Relaxed structures from a DFT study of one Na atom on free-standing pristine monolayer h-BN, at 2% biaxial tension

They can include metastable forms and reference structures, such as a clean host or a free molecule. Learned potentials proposed many of the starting structures, and made any amorphous part.

A slab (B36N36Na, net moment 1 μB), relaxed in r2SCAN+rVV10:
73
Lattice="15.2964 0 0 -7.6482 13.247 0 0 0 14" pbc="T T F"
N 1.271 0.732 5.171
N 3.821 0.732 5.178
N 6.37 0.732 5.181
N 8.92 0.732 5.18
N 11.469 0.732 5.178
N 14.018 0.732 5.171
B -0.003 1.469 5.17
B 2.547 1.469 5.176
B 5.096 1.468 5.18
B 7.645 1.468 5.181
B 10.194 1.468 5.18
B 12.743 1.469 5.176
N -0.003 2.94 5.173
N 2.546 2.94 5.178
N 5.096 2.94 5.181
N 7.645 2.94 5.181
N 10.194 2.94 5.18
N 12.744 2.94 5.177
B -1.278 3.676 5.177
B 1.272 3.676 5.177
B 3.821 3.676 5.18
B 6.37 3.676 5.181
B 8.92 3.676 5.181
B 11.469 3.676 5.179
N -1.278 5.148 5.179
N 1.272 5.148 5.179
N 3.821 5.148 5.181
N 6.37 5.148 5.181
N 8.92 5.148 5.181
N 11.469 5.148 5.18
B -2.553 5.884 5.18
B -0.003 5.884 5.179
B 2.546 5.884 5.18
B 5.096 5.884 5.181
B 7.645 5.884 5.181
B 10.194 5.884 5.18
N -2.553 7.356 5.18
N -0.003 7.356 5.18
N 2.546 7.356 5.18
N 5.096 7.356 5.181
N 7.645 7.355 5.18
N 10.194 7.356 5.18
B -3.827 8.091 5.18
B -1.278 8.092 5.18
B 1.272 8.091 5.18
B 3.821 8.091 5.18
B 6.37 8.091 5.18
B 8.92 8.091 5.18
N -3.827 9.563 5.179
N -1.278 9.563 5.18
N 1.272 9.563 5.18
N 3.821 9.563 5.179
N 6.37 9.563 5.178
N 8.92 9.563 5.178
B -5.102 10.299 5.178
B -2.553 10.299 5.18
B -0.003 10.299 5.18
B 2.546 10.299 5.18
B 5.095 10.299 5.178
B 7.645 10.298 5.177
N -5.102 11.771 5.175
N -2.553 11.771 5.18
N -0.003 11.771 5.18
N 2.546 11.771 5.179
N 5.096 11.771 5.175
N 7.645 11.771 5.172
B -6.376 12.506 5.172
B -3.827 12.507 5.178
B -1.278 12.507 5.18
B 1.271 12.507 5.18
B 3.821 12.507 5.178
B 6.369 12.507 5.172
Na 0.131 0.285 8.83

A slab (B36N36Na, net moment 1 μB), relaxed in r2SCAN+rVV10:
73
Lattice="15.2964 0 0 -7.6482 13.247 0 0 0 14" pbc="T T F"
N 1.289 0.748 5.204
N 3.839 0.748 5.209
N 6.388 0.747 5.21
N 8.937 0.748 5.209
N 11.487 0.748 5.205
N 14.036 0.748 5.202
B 0.016 1.484 5.202
B 2.565 1.484 5.208
B 5.113 1.484 5.21
B 7.662 1.484 5.21
B 10.211 1.484 5.208
B 12.76 1.484 5.202
N 0.015 2.955 5.204
N 2.564 2.955 5.209
N 5.113 2.955 5.21
N 7.662 2.955 5.21
N 10.212 2.955 5.208
N 12.761 2.955 5.204
B -1.26 3.692 5.206
B 1.29 3.692 5.208
B 3.839 3.691 5.21
B 6.388 3.691 5.21
B 8.937 3.691 5.21
B 11.486 3.692 5.208
N -1.26 5.163 5.208
N 1.289 5.163 5.209
N 3.839 5.163 5.21
N 6.388 5.163 5.21
N 8.937 5.163 5.21
N 11.486 5.163 5.209
B -2.535 5.899 5.209
B 0.014 5.899 5.209
B 2.564 5.899 5.21
B 5.113 5.899 5.21
B 7.662 5.899 5.21
B 10.212 5.899 5.21
N -2.535 7.371 5.21
N 0.014 7.371 5.21
N 2.564 7.371 5.21
N 5.113 7.371 5.21
N 7.663 7.371 5.21
N 10.212 7.371 5.21
B -3.81 8.107 5.21
B -1.26 8.107 5.21
B 1.289 8.107 5.21
B 3.838 8.107 5.21
B 6.388 8.107 5.21
B 8.937 8.107 5.21
N -3.81 9.579 5.21
N -1.26 9.579 5.21
N 1.289 9.579 5.21
N 3.839 9.579 5.209
N 6.388 9.579 5.209
N 8.937 9.579 5.209
B -5.084 10.315 5.21
B -2.535 10.315 5.21
B 0.014 10.315 5.21
B 2.564 10.315 5.21
B 5.113 10.314 5.208
B 7.663 10.314 5.208
N -5.084 11.787 5.208
N -2.535 11.787 5.21
N 0.014 11.787 5.21
N 2.564 11.787 5.209
N 5.113 11.787 5.204
N 7.662 11.787 5.204
B -6.359 12.522 5.206
B -3.81 12.523 5.21
B -1.26 12.523 5.21
B 1.289 12.523 5.21
B 3.838 12.522 5.206
B 6.388 12.521 5.201
Na 14.124 0.637 8.799

A slab (B36N36Na, net moment 1 μB), relaxed in r2SCAN+rVV10:
73
Lattice="15.2964 0 0 -7.6482 13.247 0 0 0 14" pbc="T T F"
N 1.265 0.741 5.2
N 3.815 0.742 5.203
N 6.364 0.742 5.207
N 8.913 0.742 5.207
N 11.463 0.742 5.207
N 14.012 0.742 5.202
B -0.011 1.478 5.199
B 2.542 1.478 5.2
B 5.09 1.478 5.206
B 7.639 1.478 5.207
B 10.188 1.478 5.207
B 12.736 1.478 5.205
N -0.01 2.949 5.202
N 2.54 2.949 5.202
N 5.089 2.95 5.206
N 7.639 2.949 5.207
N 10.188 2.949 5.207
N 12.737 2.95 5.206
B -1.285 3.686 5.205
B 1.265 3.686 5.204
B 3.815 3.686 5.206
B 6.364 3.685 5.207
B 8.913 3.685 5.207
B 11.462 3.685 5.207
N -1.284 5.157 5.206
N 1.265 5.157 5.206
N 3.815 5.157 5.207
N 6.364 5.157 5.207
N 8.913 5.157 5.206
N 11.462 5.157 5.206
B -2.559 5.893 5.207
B -0.01 5.893 5.207
B 2.54 5.893 5.207
B 5.089 5.893 5.207
B 7.639 5.893 5.207
B 10.188 5.893 5.207
N -2.559 7.365 5.207
N -0.01 7.365 5.207
N 2.54 7.365 5.208
N 5.089 7.365 5.207
N 7.639 7.365 5.207
N 10.188 7.365 5.207
B -3.834 8.101 5.207
B -1.284 8.101 5.208
B 1.265 8.101 5.208
B 3.814 8.101 5.208
B 6.364 8.101 5.207
B 8.913 8.101 5.207
N -3.834 9.573 5.207
N -1.284 9.573 5.208
N 1.265 9.573 5.208
N 3.814 9.573 5.208
N 6.364 9.573 5.207
N 8.913 9.573 5.206
B -5.108 10.308 5.206
B -2.559 10.309 5.207
B -0.01 10.309 5.208
B 2.54 10.309 5.208
B 5.089 10.309 5.207
B 7.638 10.308 5.206
N -5.108 11.781 5.202
N -2.559 11.781 5.207
N -0.01 11.781 5.208
N 2.54 11.781 5.208
N 5.089 11.781 5.206
N 7.639 11.781 5.202
B -6.383 12.515 5.2
B -3.833 12.516 5.204
B -1.284 12.517 5.207
B 1.265 12.517 5.208
B 3.814 12.517 5.207
B 6.363 12.516 5.204
Na 1.237 0.71 8.801
